Relaxed structures from a DFT study of interstitial H near the interface of Al2O3 on GaN(0001)

They can include metastable forms and reference structures, such as a clean host or a free molecule. Learned potentials proposed many of the starting structures, and made any amorphous part.

A periodic cell (Al52Ga75H5N75O79, charge +1), relaxed in r2SCAN:
286
Lattice="11.4785 0 0 -0.4415 11.47 0 -0.3313 -0.3754 23.6772" pbc="T T T"
N 2.543 3.984 0.042
N 0.817 10.073 0.038
N 7.9 5.475 0.059
N 6.558 0.155 0.235
N 0.354 1.665 0.221
N 8.78 2.436 0.16
N 4.763 6.255 0.177
N 1.702 7.038 0.249
N 6.985 8.533 0.15
N 3.921 9.356 0.181
N 10.083 7.795 0.277
N 9.18 10.865 0.282
N 10.966 4.727 0.392
Ga 5.185 1.468 0.692
Ga 2.175 2.183 0.713
Ga 7.388 3.719 0.716
Ga 4.33 4.456 0.755
Ga 1.298 5.229 0.84
Ga 6.572 6.733 0.783
Ga 3.499 7.567 0.823
Ga 0.369 8.338 0.84
Ga 5.688 9.809 0.829
Ga 2.565 10.618 0.75
Ga 10.988 11.308 0.815
Ga 8.316 0.696 0.868
Ga 10.486 2.911 0.896
Ga 9.57 6.014 0.868
Ga 8.713 9.057 0.88
N 5.2 1.428 2.671
N 2.125 2.19 2.68
N 7.413 3.713 2.7
N 4.317 4.474 2.714
N 6.545 6.769 2.738
N 2.555 10.611 2.71
N 8.3 0.671 2.79
N 10.513 2.938 2.808
N 1.252 5.247 2.769
N 9.622 6.005 2.797
N 3.449 7.552 2.757
N 0.369 8.313 2.771
N 8.741 9.071 2.803
N 5.663 9.838 2.762
N 10.968 11.355 2.753
Ga 5.65 3.202 3.348
Ga 6.519 0.166 3.38
Ga 3.447 0.923 3.353
Ga 0.379 1.667 3.4
Ga 8.726 2.458 3.416
Ga 2.567 3.958 3.387
Ga 10.959 4.736 3.42
Ga 7.847 5.485 3.394
Ga 4.773 6.26 3.365
Ga 1.689 7.033 3.412
Ga 10.075 7.796 3.416
Ga 6.971 8.553 3.412
Ga 3.884 9.344 3.379
Ga 0.812 10.094 3.412
Ga 9.191 10.863 3.412
N 6.522 0.168 5.325
N 3.431 0.922 5.309
N 0.358 1.673 5.345
N 5.647 3.211 5.303
N 2.548 3.967 5.337
N 7.851 5.501 5.336
N 4.764 6.277 5.316
N 3.874 9.343 5.327
N 8.737 2.453 5.359
N 10.949 4.736 5.363
N 1.67 7.029 5.353
N 10.069 7.797 5.357
N 6.972 8.575 5.353
N 0.792 10.089 5.351
N 9.188 10.866 5.356
Ga 4.323 4.488 5.94
Ga 8.289 0.661 5.984
Ga 5.192 1.434 5.96
Ga 2.114 2.184 5.992
Ga 10.512 2.947 5.994
Ga 7.404 3.723 5.978
Ga 1.232 5.248 6.002
Ga 9.615 6.012 5.982
Ga 6.532 6.785 5.963
Ga 3.439 7.555 5.961
Ga 0.352 8.308 6.002
Ga 8.748 9.078 5.988
Ga 5.639 9.857 5.971
Ga 2.551 10.614 5.981
Ga -0.525 11.364 6.005
N 8.284 0.656 7.934
N 5.172 1.442 7.905
N 2.096 2.188 7.947
N 10.511 2.942 7.949
N 7.404 3.728 7.924
N 4.314 4.502 7.88
N 9.604 6.01 7.928
N 6.538 6.806 7.905
N 3.426 7.564 7.907
N 8.761 9.08 7.934
N 5.629 9.877 7.918
N 2.531 10.617 7.927
N -0.079 -0.113 7.954
N 1.215 5.251 7.967
N 0.346 8.302 7.95
Ga 5.625 3.222 8.525
Ga 2.57 3.971 8.543
Ga 4.765 6.292 8.497
Ga 6.974 8.609 8.523
Ga 3.861 9.354 8.547
Ga 6.502 0.198 8.579
Ga 3.423 0.916 8.586
Ga 0.339 1.655 8.621
Ga 8.731 2.441 8.553
Ga 10.902 4.738 8.584
Ga 7.838 5.52 8.566
Ga 1.676 7.047 8.581
Ga 10.063 7.779 8.591
Ga 0.788 10.073 8.619
Ga 9.189 10.869 8.587
N 4.772 6.318 10.418
N 6.461 0.26 10.536
N 3.388 0.913 10.54
N 8.725 2.447 10.491
N 5.609 3.246 10.458
N 2.592 3.972 10.499
N 7.805 5.527 10.527
N 10.061 7.749 10.542
N 6.979 8.664 10.454
N 3.845 9.371 10.488
N 9.205 10.885 10.53
N 0.322 1.626 10.606
N 10.869 4.738 10.559
N 1.691 7.025 10.563
N 0.794 10.015 10.583
Ga 1.217 5.212 10.998
Ga 10.464 2.922 11.135
Ga 7.378 3.714 11.05
Ga 4.359 4.561 11.078
Ga 6.503 6.865 11.07
Ga 3.481 7.584 11.09
Ga 8.765 9.108 11.088
Ga 5.623 9.92 11.065
Ga 8.268 0.664 11.189
Ga 5.103 1.529 11.203
Ga 2.099 2.202 11.151
Ga 0.331 8.233 11.248
Ga 2.528 10.603 11.214
Ga 9.528 6.016 11.271
Ga -0.521 11.269 11.294
H 8.312 0.601 12.721
O 1.117 5.023 12.835
O 6.577 7.376 12.835
O 7.284 3.352 12.875
O 4.753 4.804 12.925
O 3.867 7.519 12.895
O 9.066 8.977 12.918
O 5.333 9.989 12.882
O 4.637 2.028 12.991
O 1.81 2.405 12.978
O 10.395 3.002 13.078
O 9.031 6.14 13.132
O -0.251 10.721 13.093
O 2.56 10.844 13.103
O 0.217 7.858 13.153
Al 8.137 7.68 13.649
Al 0.543 3.556 13.745
Al 5.587 3.355 13.757
Al 5.296 8.373 13.799
Al 8.722 2.911 13.869
Al 4.005 6.083 13.928
Al 0.831 6.382 13.919
Al 4.163 10.857 13.95
Al 10.563 9.215 14.057
Al 1.124 11.144 14.304
Al 2.956 2.363 14.36
O 8.626 1.342 14.737
O -0.285 5.268 14.84
O 2.407 6.223 14.772
O 6.956 8.628 14.84
Al 9.346 5.748 14.902
O 5.509 0.487 14.989
O 4.115 3.609 15.016
O 4.258 9.407 14.983
O 5.071 6.863 15.068
O 9.645 7.653 15.085
O 0.396 0.763 15.197
O 3.028 0.765 15.238
O 6.628 2.986 15.221
O 8.951 4.037 15.16
O 0.716 9.625 15.219
O 9.431 10.271 15.211
O 1.419 3.116 15.263
Al 10.114 0.529 15.371
Al 7 1.187 15.571
O 7.52 5.962 15.656
Al 7.946 9.657 15.915
Al 6.492 7.335 16.117
Al 7.427 4.241 16.248
Al 4.475 0.864 16.498
Al 0.626 2.03 16.517
Al 2.407 6.538 16.509
O 7.24 11.107 16.54
Al -0.14 5.144 16.633
Al 4.286 3.966 16.736
Al 4.085 9.167 16.671
O 10.294 1.589 16.783
O 9.725 5.868 16.93
O 0.72 6.611 16.915
O 2.597 8.249 16.866
Al 0.973 9.108 16.876
Al 9.626 7.67 16.976
O 7.966 8.3 17.068
O 6.136 1.448 17.197
O 3.813 2.369 17.377
O 0.175 3.637 17.442
O 5.888 4.533 17.353
O 3.194 5.25 17.417
O 5.335 8.059 17.359
O 10.755 8.973 17.415
O 3.991 10.765 17.455
O 8.462 3.868 17.742
Al 9.458 2.478 18.023
Al 7.12 0.356 18.059
O 1.287 1.488 18.213
O 1.562 9.9 18.462
Al 9.006 5.443 18.607
O 8.465 1.185 18.754
O 9.687 7.291 18.955
Al 3.627 2.358 19.147
Al 0.643 3.009 19.087
Al 5.085 7.671 19.07
Al 10.256 9.332 19.101
Al 1.531 -0.004 19.225
Al 5.959 4.661 19.166
O 10.632 4.999 19.334
Al 4.086 10.644 19.346
O 5.9 10.796 19.255
O -0.638 11.049 19.335
O 2.344 3.627 19.357
Al 2.933 5.351 19.359
O 4.675 5.99 19.417
O 1.674 6.654 19.439
O 3.752 8.806 19.419
O 8.673 10.153 19.36
O 10.506 2.286 19.475
O 3.391 0.609 19.554
Al 1.95 8.467 19.632
Al 9.842 0.516 19.68
O 5.065 3.229 19.74
O 7.569 5.236 19.713
Al -0.193 6.73 19.719
O 6.515 8.093 19.94
Al 7.111 9.694 19.873
O 0.124 8.526 20.035
Al 10.591 4.43 20.997
O 1.597 -0.264 21.142
O 0.601 3.524 21.159
O 3.061 5.152 21.294
O 3.976 10.622 21.309
O 9.377 0.622 21.429
O 6.808 2.047 21.434
O 10.786 6.235 21.445
O 3.481 2.285 21.492
O 2.042 8.656 21.456
Al 5.351 2.946 21.641
O 9.024 3.84 21.58
O 5.849 4.786 21.595
O 7.26 9.755 21.641
Al 3.186 0.454 21.701
Al 7.636 5.136 21.7
O 8.047 6.912 21.733
O 4.843 7.64 21.737
O 10.054 9.22 21.738
Al 2.263 3.638 21.818
Al 0.489 9.596 21.771
Al 6.654 8.061 21.892
Al 8.418 2.104 21.964
Al 4.496 5.895 21.995
Al 3.672 8.998 22.005
Al 9.68 7.46 22.125
Al 8.798 10.449 22.141
H 6.27 -0.24 22.892
H -0.032 1.294 22.878
H 1.366 6.667 22.905
H 10.568 4.282 23.068
N 3.114 0.511 23.653
N 5.292 2.854 23.674

A periodic cell (Al52Ga75H5N75O79, net moment 1 μB), relaxed in r2SCAN:
286
Lattice="11.4785 0 0 -0.4415 11.47 0 -0.3313 -0.3754 23.6772" pbc="T T T"
N 7.841 5.516 0.043
N 0.803 10.081 0.017
H 8.513 3.218 0.145
N 2.491 4.012 0.063
N 10.949 4.793 0.105
N 6.97 8.59 0.127
N 6.557 0.211 0.209
N 0.417 1.655 0.166
N 4.74 6.284 0.163
N 1.687 7.075 0.237
N 3.918 9.381 0.175
N 10.043 7.826 0.28
N 9.173 10.893 0.256
Ga 5.16 1.489 0.685
Ga 2.204 2.187 0.705
Ga 2.549 10.631 0.736
Ga 8.318 0.717 0.838
Ga 10.638 2.995 0.761
Ga 6.992 4.025 0.84
Ga 4.218 4.512 0.759
Ga 1.213 5.27 0.796
Ga 9.575 6.005 0.816
Ga 6.53 6.833 0.776
Ga 3.476 7.6 0.816
Ga 0.342 8.361 0.826
Ga 5.674 9.862 0.815
Ga 10.988 11.327 0.787
Ga 8.697 9.092 0.877
N 5.183 1.459 2.664
N 2.118 2.216 2.669
N 10.512 2.984 2.696
N 7.36 3.765 2.703
N 4.294 4.511 2.714
N 1.222 5.281 2.734
N 6.524 6.814 2.729
N 3.434 7.582 2.749
N 5.651 9.881 2.749
N 2.54 10.635 2.698
N 10.957 11.385 2.726
N 8.291 0.719 2.752
N 9.607 6.028 2.755
N 0.352 8.343 2.758
N 8.724 9.109 2.797
Ga 6.51 0.206 3.37
Ga 3.429 0.942 3.35
Ga 0.361 1.702 3.363
Ga 8.734 2.503 3.355
Ga 5.598 3.22 3.379
Ga 2.534 3.991 3.371
Ga 10.941 4.764 3.392
Ga 7.841 5.546 3.395
Ga 4.755 6.296 3.369
Ga 1.671 7.06 3.396
Ga 10.06 7.822 3.394
Ga 6.956 8.599 3.41
Ga 3.871 9.376 3.372
Ga 0.798 10.122 3.401
Ga 9.185 10.901 3.395
N 6.52 0.197 5.314
N 3.423 0.945 5.304
N 0.347 1.703 5.314
N 8.738 2.488 5.307
N 5.634 3.235 5.314
N 2.536 3.995 5.323
N 10.94 4.76 5.339
N 7.846 5.534 5.327
N 4.757 6.303 5.315
N 1.663 7.053 5.34
N 10.061 7.82 5.339
N 6.966 8.603 5.347
N 3.868 9.369 5.32
N 0.783 10.116 5.342
N 9.184 10.896 5.338
Ga 4.306 4.516 5.942
Ga 11.391 -0.074 5.994
Ga 8.29 0.697 5.962
Ga 5.183 1.452 5.962
Ga 2.103 2.21 5.98
Ga 10.507 2.973 5.98
Ga 7.405 3.749 5.958
Ga 1.222 5.273 5.994
Ga 9.614 6.038 5.975
Ga 6.525 6.814 5.962
Ga 3.429 7.582 5.956
Ga 0.344 8.332 5.991
Ga 8.746 9.106 5.978
Ga 5.634 9.884 5.964
Ga 2.543 10.638 5.979
N -0.076 -0.087 7.949
N 8.292 0.68 7.913
N 5.173 1.458 7.903
N 2.095 2.208 7.938
N 10.516 2.959 7.939
N 7.413 3.747 7.903
N 4.311 4.521 7.88
N 9.607 6.03 7.921
N 6.538 6.825 7.901
N 3.424 7.584 7.903
N 0.346 8.322 7.942
N 8.765 9.101 7.925
N 5.631 9.893 7.91
N 2.532 10.637 7.926
N 1.216 5.269 7.962
Ga 8.737 2.46 8.544
Ga 5.633 3.242 8.509
Ga 2.568 3.985 8.547
Ga 4.765 6.311 8.494
Ga 6.978 8.627 8.518
Ga 3.862 9.373 8.543
Ga 6.512 0.212 8.561
Ga 3.42 0.939 8.588
Ga 0.348 1.677 8.63
Ga 10.904 4.755 8.581
Ga 7.841 5.537 8.558
Ga 1.675 7.065 8.579
Ga 10.065 7.798 8.588
Ga 0.789 10.092 8.615
Ga 9.193 10.89 8.58
N 5.632 3.26 10.435
N 4.779 6.329 10.414
N 6.991 8.672 10.449
N 6.488 0.257 10.51
N 3.399 0.932 10.543
N 8.74 2.459 10.481
N 2.601 3.98 10.508
N 7.815 5.539 10.52
N 10.07 7.76 10.542
N 3.854 9.382 10.485
N 9.217 10.895 10.528
N 0.346 1.641 10.628
N 10.876 4.749 10.556
N 1.697 7.036 10.564
N 0.802 10.026 10.58
Ga 7.393 3.727 11.05
Ga 1.225 5.221 11.001
Ga 10.476 2.934 11.139
Ga 4.376 4.565 11.068
Ga 6.511 6.874 11.065
Ga 3.488 7.594 11.089
Ga 8.774 9.117 11.09
Ga 5.635 9.928 11.057
Ga 8.281 0.677 11.179
Ga 5.144 1.528 11.172
Ga 2.122 2.219 11.204
Ga 2.538 10.619 11.206
Ga 9.536 6.025 11.268
Ga 0.34 8.245 11.251
Ga -0.51 11.279 11.296
H 8.316 0.631 12.714
O 1.107 5.03 12.835
O 6.583 7.383 12.832
O 4.785 1.948 12.949
O 7.319 3.375 12.876
O 4.776 4.787 12.912
O 3.877 7.509 12.893
O 9.075 8.969 12.922
O 5.347 9.991 12.876
O 1.832 2.455 13.048
O 10.397 3.004 13.08
O 9.03 6.133 13.129
O -0.247 10.714 13.094
O 2.563 10.845 13.095
O 0.226 7.862 13.167
Al 5.605 3.32 13.735
Al 8.142 7.674 13.652
Al 0.51 3.591 13.785
Al 5.298 8.375 13.8
Al 8.733 2.899 13.876
Al 4.022 6.065 13.916
Al 0.838 6.382 13.928
Al 4.177 10.882 13.927
Al 10.574 9.206 14.06
Al 1.136 11.153 14.297
Al 2.845 2.411 14.522
O 8.654 1.335 14.758
O -0.293 5.239 14.818
O 2.422 6.2 14.763
Al 9.339 5.733 14.898
O 6.968 8.616 14.851
O 5.527 0.467 15.003
O 4.113 3.615 14.987
O 4.251 9.413 14.967
O 5.082 6.851 15.06
O 9.654 7.619 15.097
O 0.41 0.797 15.161
O 3.029 0.762 15.231
O 6.642 2.978 15.224
O 8.982 4.011 15.181
O 0.725 9.646 15.231
O 9.446 10.238 15.219
Al 10.142 0.494 15.364
O 1.352 3.158 15.367
Al 7.016 1.175 15.58
O 7.533 5.936 15.644
Al 7.96 9.635 15.939
Al 6.503 7.311 16.116
Al 7.465 4.218 16.278
Al 4.492 0.839 16.488
Al 2.415 6.479 16.511
O 7.249 11.09 16.547
Al 0.625 1.96 16.625
Al -0.166 5.039 16.616
Al 4.348 3.965 16.712
Al 4.069 9.149 16.654
O 2.581 8.207 16.844
O 10.33 1.392 16.863
O 0.753 6.444 16.936
Al 0.993 9.126 16.883
O 9.731 5.82 16.959
Al 9.63 7.605 16.997
O 7.978 8.264 17.078
O 6.139 1.438 17.198
O 3.815 2.373 17.269
O 5.332 8.052 17.341
O 5.924 4.528 17.354
O 3.242 5.212 17.416
O 10.792 8.879 17.421
O 3.978 10.748 17.448
O -0.054 3.526 17.503
O 8.499 3.816 17.769
Al 9.572 2.464 18.01
Al 7.142 0.367 18.063
O 1.513 1.399 18.12
O 1.578 9.862 18.468
Al 9.063 5.362 18.684
O 8.481 1.199 18.752
Al 3.284 2.315 18.948
O 9.705 7.225 19.004
Al 5.077 7.672 19.053
Al 10.277 9.273 19.099
Al 1.54 -0.025 19.203
Al 5.89 4.639 19.169
O 5.912 10.789 19.239
O 2.127 3.677 19.338
O 8.686 10.109 19.291
Al 4.096 10.651 19.344
O -0.615 10.994 19.28
Al 0.303 3.456 19.38
O 10.704 4.951 19.45
Al 2.931 5.316 19.362
O 4.653 6.008 19.419
O 3.757 8.809 19.415
O 10.554 2.183 19.503
O 1.688 6.638 19.461
Al 9.869 0.463 19.608
O 3.403 0.606 19.59
Al 1.956 8.442 19.639
O 4.811 3.271 19.657
O 7.529 5.206 19.692
Al -0.181 6.66 19.801
Al 7.125 9.675 19.831
O 6.51 8.082 19.921
O 0.132 8.497 20.064
O 1.586 -0.281 21.127
O 9.334 0.581 21.334
O 0.53 3.609 21.301
O 3.047 5.127 21.294
O 3.99 10.624 21.309
O 6.738 2.1 21.372
O 3.405 2.287 21.541
Al 5.23 2.951 21.521
O 5.801 4.77 21.537
O 10.796 6.317 21.547
O 2.053 8.65 21.46
O 8.959 3.86 21.558
Al 7.592 5.125 21.617
O 7.259 9.75 21.602
Al 3.175 0.456 21.663
Al 8.405 2.101 21.739
O 8.022 6.904 21.724
O 4.838 7.643 21.732
O 10.033 9.245 21.714
Al 0.486 9.583 21.748
Al 2.228 3.639 21.852
Al 10.61 4.524 21.895
Al 6.638 8.069 21.865
Al 4.473 5.901 21.973
Al 3.676 9.009 21.999
Al 9.634 7.514 22.131
Al 8.78 10.461 22.115
H 0.059 1.267 22.822
H 6.248 -0.191 22.864
H 1.354 6.727 22.894
N 3.119 0.508 23.637
N 8.653 1.958 23.635
N 5.18 2.891 23.643

A periodic cell (Al52Ga75H5N75O79, net moment 1 μB), relaxed in r2SCAN:
286
Lattice="11.4785 0 0 -0.4415 11.47 0 -0.3313 -0.3754 23.6772" pbc="T T T"
H 7.46 5.894 0.028
N 0.782 10.091 0.033
N 8.782 2.393 0.092
N 2.553 4.005 0.082
N 11.018 4.744 0.108
N 6.527 0.226 0.228
N 0.35 1.674 0.189
N 4.638 6.313 0.189
N 6.908 8.64 0.166
N 3.878 9.39 0.198
N 1.622 7.074 0.252
N 10.015 7.819 0.284
N 9.158 10.859 0.284
Ga 7.39 3.652 0.646
Ga 5.144 1.521 0.676
Ga 2.16 2.203 0.703
Ga 2.522 10.651 0.747
Ga 8.31 0.703 0.848
Ga 10.491 2.988 0.764
Ga 4.321 4.497 0.774
Ga 1.252 5.236 0.803
Ga 9.667 5.97 0.784
Ga 3.388 7.619 0.83
Ga 0.3 8.374 0.834
Ga 5.626 9.911 0.837
Ga 10.958 11.335 0.799
Ga 6.313 6.97 0.946
Ga 8.653 9.069 0.897
N 7.385 3.754 2.647
N 5.166 1.474 2.667
N 2.097 2.219 2.675
N 10.49 2.982 2.718
N 4.288 4.519 2.734
N 1.211 5.278 2.747
N 9.587 6.023 2.731
N 2.516 10.645 2.713
N 10.936 11.388 2.742
N 8.273 0.706 2.778
N 3.39 7.594 2.769
N 0.318 8.348 2.77
N 8.693 9.105 2.821
N 5.616 9.898 2.775
N 6.448 6.864 2.862
Ga 3.416 0.957 3.349
Ga 5.628 3.245 3.333
Ga 7.801 5.534 3.335
Ga 6.488 0.222 3.377
Ga 0.34 1.709 3.361
Ga 8.713 2.503 3.365
Ga 2.529 3.989 3.371
Ga 10.922 4.758 3.386
Ga 4.689 6.298 3.42
Ga 1.633 7.062 3.404
Ga 10.026 7.814 3.393
Ga 3.842 9.384 3.387
Ga 0.774 10.127 3.408
Ga 9.164 10.899 3.405
Ga 6.928 8.639 3.464
N 6.499 0.203 5.325
N 3.407 0.951 5.308
N 0.329 1.704 5.319
N 8.72 2.485 5.323
N 5.627 3.243 5.294
N 2.519 3.994 5.328
N 10.921 4.761 5.338
N 7.824 5.534 5.298
N 1.637 7.055 5.349
N 10.036 7.818 5.342
N 3.846 9.372 5.337
N 4.719 6.304 5.356
N 6.946 8.622 5.392
N 0.764 10.116 5.35
N 9.166 10.896 5.352
Ga 4.293 4.506 5.943
Ga 11.372 -0.072 5.996
Ga 8.271 0.697 5.969
Ga 5.169 1.467 5.954
Ga 2.084 2.211 5.978
Ga 10.49 2.974 5.978
Ga 7.389 3.756 5.952
Ga 1.202 5.272 5.992
Ga 9.585 6.033 5.965
Ga 6.507 6.813 5.953
Ga 3.399 7.588 5.974
Ga 0.318 8.332 5.993
Ga 8.731 9.109 5.993
Ga 5.608 9.897 5.984
Ga 2.523 10.644 5.981
N -0.093 -0.089 7.949
N 8.275 0.678 7.922
N 5.159 1.461 7.9
N 2.079 2.206 7.938
N 10.502 2.96 7.938
N 7.397 3.749 7.904
N 4.299 4.516 7.883
N 9.589 6.027 7.916
N 6.525 6.824 7.899
N 3.405 7.585 7.916
N 0.328 8.319 7.944
N 8.751 9.1 7.938
N 5.612 9.898 7.926
N 2.514 10.637 7.928
N 1.199 5.268 7.961
Ga 8.722 2.462 8.543
Ga 5.62 3.24 8.515
Ga 2.555 3.985 8.542
Ga 4.752 6.309 8.492
Ga 6.96 8.627 8.522
Ga 6.494 0.218 8.571
Ga 3.409 0.938 8.583
Ga 0.33 1.674 8.625
Ga 10.887 4.755 8.579
Ga 7.825 5.537 8.561
Ga 1.658 7.063 8.583
Ga 10.049 7.793 8.59
Ga 3.845 9.374 8.551
Ga 0.771 10.09 8.614
Ga 9.177 10.889 8.587
N 5.618 3.254 10.444
N 4.769 6.326 10.414
N 6.47 0.263 10.521
N 3.388 0.925 10.537
N 8.731 2.459 10.48
N 2.591 3.979 10.498
N 7.801 5.538 10.523
N 10.057 7.756 10.541
N 6.974 8.674 10.454
N 3.842 9.38 10.487
N 9.202 10.891 10.533
N 0.329 1.634 10.616
N 10.866 4.747 10.553
N 1.687 7.032 10.564
N 0.787 10.02 10.575
Ga 1.215 5.217 11.001
Ga 10.468 2.931 11.141
Ga 7.383 3.723 11.051
Ga 4.366 4.564 11.07
Ga 6.498 6.875 11.073
Ga 3.478 7.593 11.092
Ga 8.76 9.112 11.097
Ga 5.618 9.932 11.073
Ga 8.268 0.678 11.184
Ga 5.121 1.528 11.187
Ga 2.107 2.213 11.177
Ga 2.525 10.611 11.202
Ga 9.526 6.022 11.273
Ga 0.327 8.238 11.253
Ga -0.523 11.27 11.299
H 8.307 0.628 12.717
O 1.119 5.014 12.83
O 6.578 7.387 12.837
O 7.315 3.352 12.871
O 4.788 4.789 12.908
O 3.883 7.517 12.891
O 9.071 8.955 12.923
O 5.323 10.011 12.887
O 4.727 1.966 12.971
O 1.841 2.429 13.01
O 10.411 2.993 13.077
O 9.035 6.126 13.131
O -0.253 10.69 13.09
O 2.55 10.819 13.08
O 0.225 7.838 13.156
Al 5.616 3.32 13.749
Al 8.138 7.663 13.662
Al 0.544 3.564 13.782
Al 5.295 8.398 13.81
Al 8.74 2.889 13.876
Al 4.041 6.072 13.912
Al 0.853 6.366 13.929
Al 4.146 10.909 13.962
Al 10.571 9.18 14.069
Al 1.137 11.108 14.29
Al 2.921 2.365 14.441
O 8.681 1.321 14.749
O -0.265 5.222 14.825
O 2.441 6.193 14.751
Al 9.363 5.729 14.904
O 6.972 8.621 14.854
O 5.574 0.467 15.006
O 4.145 3.6 14.982
O 4.252 9.426 14.981
O 5.087 6.861 15.065
O 9.662 7.619 15.095
O 3.105 0.713 15.181
O 0.451 0.763 15.163
O 6.672 2.965 15.22
O 8.986 4.015 15.163
O 0.725 9.599 15.224
O 9.458 10.235 15.217
O 1.424 3.111 15.321
Al 10.175 0.49 15.358
Al 7.056 1.166 15.593
O 7.542 5.94 15.644
Al 7.976 9.633 15.942
Al 6.512 7.315 16.123
Al 7.481 4.213 16.271
Al 4.537 0.838 16.497
Al 2.446 6.494 16.496
Al 0.674 1.969 16.607
Al -0.124 5.073 16.627
O 7.279 11.086 16.564
Al 4.349 3.959 16.706
Al 4.089 9.162 16.67
O 10.362 1.44 16.821
O 2.615 8.212 16.847
O 9.752 5.818 16.937
O 0.764 6.523 16.884
Al 0.99 9.068 16.882
Al 9.633 7.603 17.011
O 7.984 8.261 17.078
O 6.181 1.436 17.212
O 3.846 2.36 17.272
O 5.936 4.516 17.341
O 3.243 5.211 17.399
O 5.349 8.059 17.35
O 10.779 8.891 17.429
O 0.054 3.551 17.472
O 4.005 10.757 17.468
O 8.538 3.801 17.747
Al 9.586 2.436 18.014
Al 7.171 0.356 18.085
O 1.543 1.373 18.094
O 1.572 9.838 18.467
Al 9.104 5.34 18.659
O 8.522 1.177 18.761
Al 3.335 2.312 18.962
O 9.708 7.199 18.993
Al 5.084 7.673 19.06
Al 10.285 9.288 19.11
Al 1.553 -0.034 19.191
Al 5.903 4.634 19.154
O 2.175 3.668 19.325
O 8.697 10.103 19.341
O 5.931 10.786 19.263
O -0.607 10.998 19.302
Al 0.354 3.454 19.352
O 10.76 4.953 19.392
Al 2.953 5.314 19.369
O 4.672 6.002 19.395
O 3.762 8.81 19.427
Al 4.114 10.649 19.368
O 10.618 2.171 19.466
O 1.698 6.632 19.459
O 3.416 0.599 19.602
Al 1.958 8.438 19.649
Al 9.895 0.486 19.67
O 4.845 3.269 19.666
O 7.56 5.181 19.656
Al -0.178 6.65 19.808
O 6.508 8.074 19.941
Al 7.133 9.663 19.866
O 0.126 8.482 20.071
O 1.594 -0.289 21.132
O 0.586 3.61 21.284
O 3.086 5.121 21.295
O 3.99 10.619 21.334
O 9.355 0.593 21.399
O 6.763 2.111 21.357
O 9.073 3.754 21.424
O 3.437 2.284 21.549
Al 7.683 5.044 21.52
O 10.767 6.279 21.54
O 2.044 8.644 21.472
Al 5.265 2.96 21.553
O 5.843 4.791 21.556
O 7.262 9.729 21.634
Al 3.176 0.458 21.673
O 7.997 6.875 21.743
O 10.033 9.228 21.734
O 4.826 7.642 21.751
Al 0.479 9.583 21.76
Al 8.395 2.101 21.875
Al 2.27 3.638 21.87
Al 10.648 4.47 21.902
Al 6.624 8.047 21.9
Al 4.497 5.898 22.011
Al 3.665 9.004 22.021
Al 9.613 7.491 22.131
Al 8.78 10.449 22.142
H -0.002 1.276 22.845
H 6.228 -0.191 22.885
H 1.303 6.724 22.909
N 7.861 4.816 23.473
N 3.09 0.525 23.651
N 5.266 2.898 23.653
